Relaxed structures: I4/m Nb5Te4(100) on I4/mmm Ca4Bi2O(001)

3 cells of Nb5Te4(100) on 5 of Ca4Bi2O(001), with [001] along [2-10]; the film is strained by +2.1% and −4.5% in the plane and +0.5% along its normal. The learned potential PET-MAD placed the film on the substrate, for up to three pairs of terminations. DFT then relaxed up to 6 Å on each side of the interface, with the rest of the substrate held and the rest of the film rigid, and the same atoms of each slab alone.

The interface (30 Bi, 60 Ca, 45 Nb, 15 O and 36 Te atoms), relaxed in r2SCAN+rVV10:
186
Lattice="4.7218 9.4436 0 -9.4436 4.7218 0 0 0 56" pbc="T T F"
Ca -4.724 4.722 7.038
Ca -0.003 4.722 7.038
Ca -4.724 9.444 7.038
Ca -0.003 9.444 7.038
Ca 4.719 9.444 7.038
Bi -2.367 2.361 7.181
Bi -7.089 7.083 7.181
Bi -2.367 7.083 7.181
Bi 2.355 7.083 7.181
Bi -2.367 11.805 7.181
O -4.723 4.72 9.499
O -0.001 4.72 9.499
O -4.723 9.442 9.499
O -0.001 9.442 9.499
O 4.721 9.442 9.499
Ca -0.001 2.36 9.564
Ca -7.085 4.721 9.563
Ca -2.363 4.721 9.563
Ca 2.358 4.721 9.563
Ca -4.722 7.082 9.564
Ca -0.001 7.082 9.564
Ca -2.363 9.443 9.563
Ca 2.358 9.443 9.563
Ca -4.722 11.803 9.564
Ca -0.001 11.803 9.564
Bi -2.361 2.361 11.882
Bi -7.083 7.083 11.882
Bi -2.361 7.083 11.882
Bi 2.361 7.083 11.882
Bi -2.361 11.805 11.882
Ca 0 0 12.253
Ca -4.722 4.722 12.253
Ca 0 4.722 12.253
Ca -4.722 9.444 12.253
Ca 0 9.444 12.253
Ca -2.361 2.361 15.111
Ca -7.083 7.083 15.111
Ca -2.361 7.083 15.111
Ca 2.361 7.083 15.111
Ca -2.361 11.805 15.111
Bi 0 0 15.483
Bi -4.722 4.722 15.483
Bi 0 4.722 15.483
Bi -4.722 9.444 15.483
Bi 0 9.444 15.483
Ca -4.722 2.361 17.799
O -2.361 2.361 17.799
Ca 0 2.361 17.799
Ca -7.083 4.722 17.799
Ca -2.361 4.722 17.799
Ca 2.361 4.722 17.799
O -7.083 7.083 17.799
Ca -4.722 7.083 17.799
O -2.361 7.083 17.799
Ca 0 7.083 17.799
O 2.361 7.083 17.799
Ca -2.361 9.444 17.799
Ca 2.361 9.444 17.799
Ca -4.722 11.805 17.799
O -2.361 11.805 17.799
Bi 0 0 20.115
Bi -4.722 4.722 20.115
Bi 0 4.722 20.115
Bi -4.722 9.444 20.115
Bi 0 9.444 20.115
Ca -2.361 2.361 20.486
Ca -7.083 7.083 20.486
Ca -2.361 7.083 20.486
Ca 2.361 7.083 20.486
Ca -2.361 11.805 20.486
Ca 0 0 23.344
Ca -4.722 4.722 23.344
Ca 0 4.722 23.344
Ca -4.722 9.444 23.344
Ca 0 9.444 23.344
Bi -2.361 2.361 23.716
Bi -7.083 7.083 23.716
Bi -2.361 7.083 23.716
Bi 2.361 7.083 23.716
Bi -2.361 11.805 23.716
Ca 0.012 2.365 26.043
Ca -2.359 4.726 26.026
Ca -4.734 7.083 26.047
O 0 9.439 26.041
Ca 2.35 9.433 26.05
Ca -7.077 4.713 26.064
O -4.729 4.719 26.118
O 0.004 4.728 26.103
Ca 2.351 4.73 26.072
Ca -0.002 7.091 26.066
O -4.729 9.447 26.13
Ca -2.349 9.444 26.054
Ca -4.717 11.801 26.055
Ca -0.004 11.789 26.055
O -4.715 14.158 26.126
Bi -2.338 2.353 28.299
Bi -2.391 7.08 28.338
Bi -2.352 11.798 28.434
Bi -7.092 7.086 28.451
Bi 2.367 7.087 28.452
Ca -4.702 4.723 28.608
Ca -0.039 4.715 28.643
Ca -4.721 9.445 28.597
Ca -4.711 14.156 28.584
Ca -0.005 9.441 28.734
Te -2.047 4.488 31.577
Te -0.507 7.646 31.63
Te 1.057 10.76 31.635
Nb -1.349 2.156 33.157
Nb 0.222 5.323 33.158
Nb 1.788 8.44 33.174
Nb -3.542 3.258 33.705
Nb -1.984 6.395 33.726
Nb -0.401 9.543 33.754
Te 1.244 2.831 34.231
Te 4.399 9.12 34.236
Te 2.823 5.967 34.252
Nb -1.287 4.085 35.201
Nb 0.28 7.227 35.21
Nb 1.872 10.395 35.2
Te -3.98 5.431 35.541
Te -0.825 11.736 35.545
Te -2.409 8.577 35.551
Nb -0.272 1.621 36.342
Nb 1.297 4.76 36.35
Nb 2.874 7.914 36.343
Nb -3.298 3.13 37.046
Nb -1.731 6.271 37.045
Nb -0.157 9.425 37.04
Te -7.369 5.164 37.183
Te -5.796 8.31 37.185
Te -4.222 11.46 37.185
Te -0.734 3.81 38.089
Te 0.84 6.96 38.087
Te 2.415 10.108 38.084
Nb -4.869 5.869 38.225
Nb -3.295 9.017 38.225
Nb -1.721 12.165 38.225
Nb -7.781 7.352 38.923
Nb -6.207 10.5 38.923
Nb -4.634 13.648 38.923
Te -4.141 3.528 39.614
Te -2.567 6.676 39.614
Te -0.993 9.823 39.614
Nb -6.804 4.873 40.233
Nb -5.23 8.021 40.233
Nb -3.656 11.169 40.233
Te -0.041 1.486 40.844
Te 1.533 4.634 40.844
Te 3.107 7.781 40.844
Nb -4.263 5.533 41.542
Nb -2.689 8.681 41.542
Nb -1.115 11.829 41.542
Nb -7.176 7.015 42.23
Nb -5.602 10.163 42.23
Nb -4.028 13.311 42.23
Te -1.839 4.38 42.396
Te -0.265 7.528 42.396
Te 1.309 10.676 42.396
Te -6.272 4.587 43.279
Te -4.698 7.735 43.279
Te -3.124 10.883 43.279
Nb -0.868 1.917 43.417
Nb 0.706 5.065 43.417
Nb 2.28 8.213 43.417
Nb -3.892 3.426 44.093
Nb -2.318 6.574 44.093
Nb -0.744 9.722 44.093
Te 1.376 2.757 44.933
Te 2.95 5.905 44.933
Te 4.524 9.053 44.933
Nb -1.3 4.105 45.236
Nb 0.274 7.253 45.236
Nb 1.848 10.401 45.236
Te -3.802 5.345 46.192
Te -2.228 8.493 46.192
Te -0.654 11.641 46.192
Nb -0.583 1.772 46.766
Nb 0.991 4.92 46.766
Nb 2.565 8.068 46.766
Nb -2.802 2.878 47.303
Nb -1.228 6.026 47.303
Nb 0.346 9.174 47.303
Te -0.523 3.709 48.929
Te 1.051 6.856 48.929
Te 2.625 10.004 48.929

The strained slab of I4/m Nb5Te4(100) alone (45 Nb and 36 Te atoms), relaxed in r2SCAN+rVV10:
81
Lattice="4.7218 9.4436 0 -9.4436 4.7218 0 0 0 30.72" pbc="T T F"
Te -2.017 4.448 6.705
Te -0.442 7.596 6.705
Te 1.132 10.744 6.706
Nb -1.349 2.148 8.3
Nb 0.225 5.295 8.299
Nb 1.799 8.443 8.3
Nb -3.535 3.24 8.818
Nb -1.961 6.387 8.818
Nb -0.387 9.535 8.818
Te 1.249 2.817 9.392
Te 2.823 5.964 9.392
Te 4.397 9.112 9.392
Nb -1.289 4.085 10.333
Nb 0.284 7.232 10.333
Nb 1.858 10.38 10.333
Te -3.975 5.427 10.644
Te -2.401 8.575 10.645
Te -0.828 11.723 10.644
Nb -0.277 1.613 11.486
Nb 1.297 4.761 11.486
Nb 2.871 7.909 11.486
Nb -3.313 3.127 12.153
Nb -1.739 6.275 12.154
Nb -0.165 9.423 12.153
Te -7.367 5.157 12.303
Te -5.793 8.305 12.303
Te -4.219 11.453 12.303
Te -0.745 3.812 13.216
Te 0.829 6.96 13.216
Te 2.403 10.108 13.216
Nb -4.871 5.866 13.338
Nb -3.297 9.014 13.338
Nb -1.723 12.161 13.338
Nb -7.783 7.349 14.037
Nb -6.209 10.496 14.037
Nb -4.635 13.644 14.037
Te -4.142 3.524 14.727
Te -2.568 6.672 14.727
Te -0.994 9.82 14.727
Nb -6.805 4.87 15.346
Nb -5.231 8.018 15.346
Nb -3.658 11.166 15.346
Te -0.042 1.482 15.958
Te 1.532 4.63 15.958
Te 3.106 7.778 15.958
Nb -4.264 5.53 16.655
Nb -2.69 8.678 16.655
Nb -1.116 11.825 16.655
Nb -7.177 7.011 17.343
Nb -5.603 10.159 17.343
Nb -4.029 13.307 17.343
Te -1.84 4.376 17.509
Te -0.266 7.524 17.509
Te 1.308 10.672 17.509
Te -6.273 4.583 18.392
Te -4.7 7.731 18.392
Te -3.126 10.879 18.392
Nb -0.869 1.913 18.53
Nb 0.705 5.061 18.53
Nb 2.279 8.209 18.53
Nb -3.894 3.423 19.206
Nb -2.32 6.57 19.206
Nb -0.746 9.718 19.206
Te 1.375 2.754 20.047
Te 2.948 5.902 20.047
Te 4.522 9.05 20.047
Nb -1.302 4.101 20.349
Nb 0.272 7.249 20.349
Nb 1.846 10.397 20.349
Te -3.803 5.342 21.306
Te -2.229 8.489 21.306
Te -0.655 11.637 21.306
Nb -0.584 1.768 21.88
Nb 0.99 4.916 21.88
Nb 2.564 8.064 21.88
Nb -2.803 2.874 22.417
Nb -1.229 6.022 22.417
Nb 0.345 9.17 22.417
Te -0.524 3.705 24.043
Te 1.05 6.853 24.043
Te 2.623 10.001 24.043
